Relaxed structures: Pnma SrCO3(001) on P-3m1 Sm2O2Se(01-11)

3 cells of SrCO3(001) on 3 of Sm2O2Se(01-11), with [1-10] along [1-213]; the film is strained by +3.6% and −3.1% in the plane and −0.7% along its normal. The learned potential PET-MAD placed the film on the substrate, for up to three pairs of terminations. DFT then relaxed up to 6 Å on each side of the interface, with the rest of the substrate held and the rest of the film rigid, and the same atoms of each slab alone.

The interface (30 C, 126 O, 18 Se, 36 Sm and 30 Sr atoms), relaxed in r2SCAN+rVV10:
240
Lattice="-1.9634 7.7195 0 -11.7804 0 0 0 0 51.2" pbc="T T F"
O -11.782 3.087 6.883
O -7.855 3.087 6.883
O -3.928 3.087 6.883
Se -9.817 7.395 7.302
Se -5.89 7.395 7.302
Se -1.963 7.395 7.302
Sm -9.819 2.127 7.405
Sm -5.892 2.127 7.405
Sm -1.965 2.127 7.405
Sm -11.782 5.106 7.761
Sm -7.855 5.106 7.761
Sm -3.928 5.106 7.761
O -9.818 4.166 8.457
O -5.891 4.166 8.457
O -1.964 4.166 8.457
O -9.816 1.567 9.574
O -5.889 1.567 9.574
O -1.962 1.567 9.574
Sm -11.781 0.562 10.245
Sm -7.854 0.562 10.245
Sm -3.927 0.562 10.245
Se -11.782 5.965 10.461
Se -7.855 5.965 10.461
Se -3.928 5.965 10.461
Sm -9.816 3.622 10.602
Sm -5.889 3.622 10.602
Sm -1.962 3.622 10.602
O -11.779 2.641 11.277
O -7.852 2.641 11.277
O -3.925 2.641 11.277
O -11.78 0.104 12.47
O -7.854 0.104 12.47
O -3.927 0.104 12.47
Sm -11.78 6.793 13.227
Sm -7.854 6.793 13.227
Sm -3.927 6.793 13.227
Se -9.817 4.494 13.361
Se -5.89 4.494 13.361
Se -1.963 4.494 13.361
Sm -11.78 2.196 13.496
Sm -7.854 2.196 13.496
Sm -3.927 2.196 13.496
O -9.817 1.165 14.253
O -5.89 1.165 14.253
O -1.963 1.165 14.253
O -11.78 6.325 15.523
O -7.854 6.325 15.523
O -3.927 6.325 15.523
Sm -9.817 5.295 16.279
Sm -5.89 5.295 16.279
Sm -1.963 5.295 16.279
Se -11.78 2.996 16.414
Se -7.854 2.996 16.414
Se -3.927 2.996 16.414
Sm -9.817 0.698 16.549
Sm -5.89 0.698 16.549
Sm -1.963 0.698 16.549
O -9.817 7.387 17.306
O -5.89 7.387 17.306
O -1.963 7.387 17.306
O -9.774 4.845 18.567
O -5.905 4.841 18.591
O -1.984 4.828 18.56
Sm -11.759 3.813 19.225
Sm -3.954 3.803 19.309
Se -1.979 1.494 19.391
Sm -7.839 3.802 19.382
Se -9.806 1.51 19.454
Se -5.879 1.497 19.523
Sm -9.788 6.947 19.601
Sm -1.978 6.92 19.604
Sm -5.899 6.908 19.663
O -11.768 5.915 20.264
O -7.868 5.903 20.423
O -3.918 5.86 20.381
O -11.787 3.281 21.414
O -3.924 3.289 21.59
O -7.817 3.313 21.661
Sm -1.932 2.216 22.132
Sm -9.881 2.346 22.293
Sm -5.853 2.402 22.537
Sm -11.768 5.415 22.467
Se -3.865 0.025 22.631
Se -7.927 0.11 22.635
Se -1.979 7.7 22.575
Sm -3.813 5.304 22.656
Sm -7.93 5.427 22.723
O -9.904 4.418 23.085
O -1.796 4.226 23.207
O -5.881 4.573 23.332
O -5.765 1.942 24.915
O -10.755 1.793 25.152
O -8.202 6.535 25.193
O -3.706 4.345 25.296
Sr -5.617 6.31 25.412
Sr -8.106 1.178 25.533
Sr -1.115 3.809 25.506
C -5.215 1.56 26.028
O -4.059 1.023 26.078
O -8.682 3.58 26.081
O -10.687 4.633 26.126
O -13.275 6.133 26.124
O -3.462 7.227 26.101
C -10.91 1.592 26.396
C -3.837 4.15 26.545
C -8.329 6.558 26.459
C -9.674 4.121 26.707
C -2.466 6.717 26.723
O -11.95 2.051 27.037
O -9.377 7.051 27.035
O -10.004 0.992 27.113
O -5.914 1.695 27.117
O -2.924 3.52 27.226
O -4.837 4.651 27.196
O -7.358 6.16 27.221
Sr -2.292 1.117 27.936
Sr -7.042 3.802 28.026
O -9.615 4.174 28.011
Sr -11.555 6.285 27.981
O -2.433 6.806 28.022
Sr -10.619 2.321 29.344
Sr -8.031 7.521 29.292
O -7.909 1.851 29.376
O -12.508 4.422 29.377
Sr -3.406 4.928 29.393
O -5.302 7.037 29.373
O -1.072 1.307 30.2
O -2.903 2.547 30.2
O -5.653 3.88 30.2
O -7.484 5.12 30.2
O -10.234 6.453 30.2
O -12.066 7.693 30.2
C -7.88 1.925 30.655
C -12.461 4.498 30.655
C -5.262 7.071 30.655
C -1.991 1.927 30.863
C -6.572 4.5 30.863
C -11.153 7.073 30.863
O -6.959 1.304 31.314
O -8.792 2.544 31.319
O -11.54 3.877 31.314
O -1.593 5.117 31.319
O -4.341 6.45 31.314
O -6.174 7.691 31.319
O -2.022 1.869 32.15
Sr -4.725 2.336 32.132
O -6.604 4.442 32.15
Sr -9.306 4.909 32.132
O -11.185 7.016 32.15
Sr -2.107 7.482 32.132
O -10.983 1.634 33.54
O -3.784 4.207 33.54
O -8.365 6.78 33.54
Sr -8.277 1.167 33.559
Sr -1.078 3.741 33.559
Sr -5.66 6.314 33.559
O -4.219 0.949 34.376
O -6.038 2.204 34.373
O -8.8 3.523 34.376
O -10.62 4.777 34.373
O -1.601 6.096 34.376
O -3.421 7.35 34.373
C -11.015 1.577 34.825
C -3.816 4.15 34.825
C -8.397 6.723 34.825
C -5.126 1.578 35.04
C -9.707 4.151 35.04
C -2.508 6.724 35.04
O -10.106 0.95 35.487
O -11.928 2.2 35.493
O -2.906 3.523 35.487
O -4.729 4.773 35.493
O -7.488 6.096 35.487
O -9.31 7.346 35.493
Sr -2.387 1.166 36.308
O -5.091 1.635 36.325
Sr -6.968 3.739 36.308
O -9.672 4.208 36.325
Sr -11.55 6.312 36.308
O -2.473 6.781 36.325
O -7.916 1.871 37.718
Sr -10.616 2.336 37.733
O -12.497 4.444 37.718
Sr -3.417 4.909 37.733
O -5.298 7.018 37.718
Sr -7.998 7.482 37.733
O -1.072 1.307 38.549
O -2.903 2.547 38.549
O -5.653 3.88 38.549
O -7.484 5.12 38.549
O -10.234 6.453 38.549
O -12.066 7.693 38.549
C -7.88 1.925 39.005
C -12.461 4.498 39.005
C -5.262 7.071 39.005
C -1.991 1.927 39.213
C -6.572 4.5 39.213
C -11.153 7.073 39.213
O -6.959 1.304 39.664
O -8.792 2.544 39.669
O -11.54 3.877 39.664
O -1.593 5.117 39.669
O -4.341 6.45 39.664
O -6.174 7.691 39.669
O -2.029 1.862 40.491
Sr -4.727 2.352 40.489
O -6.611 4.435 40.491
Sr -9.308 4.925 40.489
O -11.192 7.008 40.491
Sr -2.109 7.498 40.489
Sr -8.295 1.182 41.88
O -10.949 1.648 41.897
Sr -1.096 3.755 41.88
O -3.75 4.222 41.897
Sr -5.677 6.329 41.88
O -8.331 6.795 41.897
O -4.196 1.038 42.767
O -6.119 2.152 42.763
O -8.777 3.611 42.767
O -10.7 4.725 42.763
O -1.578 6.184 42.767
O -3.501 7.298 42.763
C -10.993 1.593 43.19
C -3.794 4.166 43.19
C -8.375 6.739 43.19
C -5.134 1.636 43.44
C -9.715 4.209 43.44
C -2.516 6.782 43.44
O -10.03 1.015 43.82
O -11.981 2.142 43.802
O -2.831 3.588 43.82
O -4.782 4.715 43.802
O -7.412 6.161 43.82
O -9.363 7.288 43.802
Sr -2.368 1.256 44.414
Sr -6.949 3.829 44.414
Sr -11.53 6.402 44.414
O -5.053 1.788 44.694
O -9.634 4.361 44.694
O -2.435 6.934 44.694

The strained slab of Pnma SrCO3(001) alone (30 C, 90 O and 30 Sr atoms), relaxed in r2SCAN+rVV10:
150
Lattice="-1.9634 7.7195 0 -11.7804 0 0 0 0 33.6" pbc="T T F"
O -10.931 1.903 7.046
O -3.732 4.476 7.046
O -8.314 7.049 7.045
Sr -8.244 1.375 7.303
Sr -1.045 3.948 7.303
Sr -5.626 6.521 7.303
O -4.127 1.138 7.916
O -6.079 2.267 7.936
O -8.708 3.712 7.916
O -10.661 4.84 7.936
O -13.289 6.285 7.916
O -3.462 7.413 7.936
C -11.006 1.761 8.303
C -3.806 4.335 8.302
C -8.388 6.908 8.302
C -5.087 1.722 8.545
C -9.668 4.295 8.546
C -2.469 6.868 8.546
O -10.062 1.166 8.975
O -11.992 2.282 8.979
O -2.863 3.74 8.975
O -4.792 4.855 8.979
O -7.445 6.313 8.975
O -9.374 7.428 8.979
O -5.04 1.78 9.84
O -9.622 4.354 9.84
O -2.422 6.927 9.84
Sr -2.386 1.306 9.852
Sr -6.968 3.879 9.852
Sr -11.549 6.452 9.852
O -7.902 1.989 11.242
Sr -10.601 2.477 11.233
O -12.484 4.562 11.242
Sr -3.402 5.05 11.233
O -5.285 7.135 11.242
Sr -7.983 7.623 11.233
O -10.084 0.099 12.067
O -1.054 1.433 12.067
O -2.885 2.673 12.067
O -5.635 4.006 12.067
O -7.466 5.246 12.067
O -10.216 6.579 12.067
C -7.862 2.051 12.522
C -12.443 4.624 12.522
C -5.244 7.197 12.522
C -1.972 2.052 12.73
C -6.554 4.626 12.73
C -11.135 7.199 12.73
O -4.193 0.097 13.186
O -6.94 1.43 13.181
O -8.774 2.67 13.186
O -11.522 4.003 13.181
O -1.575 5.243 13.186
O -4.322 6.576 13.181
O -2.004 1.995 14.017
Sr -4.706 2.462 13.999
O -6.585 4.568 14.017
Sr -9.288 5.035 13.999
O -11.167 7.142 14.017
Sr -2.089 7.608 13.999
Sr -8.259 1.293 15.425
O -10.965 1.76 15.407
Sr -1.06 3.867 15.425
O -3.765 4.333 15.407
Sr -5.641 6.44 15.425
O -8.347 6.906 15.407
O -4.201 1.075 16.243
O -6.02 2.33 16.24
O -8.782 3.649 16.243
O -10.601 4.903 16.24
O -1.583 6.222 16.243
O -3.402 7.476 16.24
C -10.997 1.703 16.692
C -3.798 4.276 16.692
C -8.379 6.849 16.692
C -5.108 1.704 16.907
C -9.689 4.277 16.907
C -2.49 6.85 16.907
O -10.087 1.076 17.354
O -11.91 2.326 17.36
O -2.888 3.649 17.354
O -4.71 4.899 17.36
O -7.47 6.222 17.354
O -9.292 7.472 17.36
Sr -2.369 1.292 18.175
O -5.072 1.76 18.192
Sr -6.95 3.865 18.175
O -9.654 4.334 18.192
Sr -11.531 6.438 18.175
O -2.455 6.907 18.192
O -7.898 1.997 19.585
Sr -10.598 2.462 19.6
O -12.479 4.57 19.585
Sr -3.399 5.035 19.6
O -5.28 7.144 19.585
Sr -7.98 7.608 19.6
O -10.084 0.099 20.416
O -1.054 1.433 20.416
O -2.885 2.673 20.416
O -5.635 4.006 20.416
O -7.466 5.246 20.416
O -10.216 6.579 20.416
C -7.862 2.051 20.872
C -12.443 4.624 20.872
C -5.244 7.197 20.872
C -1.972 2.052 21.08
C -6.554 4.626 21.08
C -11.135 7.199 21.08
O -4.193 0.097 21.536
O -6.94 1.43 21.531
O -8.774 2.67 21.536
O -11.522 4.003 21.531
O -1.575 5.243 21.536
O -4.322 6.576 21.531
O -2.011 1.988 22.358
Sr -4.709 2.478 22.356
O -6.592 4.561 22.358
Sr -9.29 5.051 22.356
O -11.174 7.134 22.358
Sr -2.091 7.624 22.356
Sr -8.277 1.308 23.747
Sr -1.078 3.881 23.747
Sr -5.659 6.455 23.747
O -10.931 1.774 23.764
O -3.732 4.348 23.764
O -8.313 6.921 23.764
O -4.178 1.164 24.634
O -6.101 2.278 24.63
O -8.759 3.737 24.634
O -10.682 4.851 24.63
O -13.34 6.31 24.634
O -3.483 7.424 24.63
C -10.975 1.719 25.057
C -3.776 4.292 25.057
C -8.357 6.865 25.057
C -5.116 1.762 25.307
C -9.697 4.335 25.307
C -2.498 6.908 25.307
O -10.012 1.141 25.687
O -11.962 2.268 25.669
O -2.813 3.714 25.687
O -4.763 4.841 25.669
O -7.394 6.287 25.687
O -9.345 7.414 25.669
Sr -2.35 1.381 26.281
Sr -6.931 3.955 26.281
Sr -11.512 6.528 26.281
O -5.035 1.914 26.561
O -9.616 4.487 26.561
O -2.417 7.06 26.561
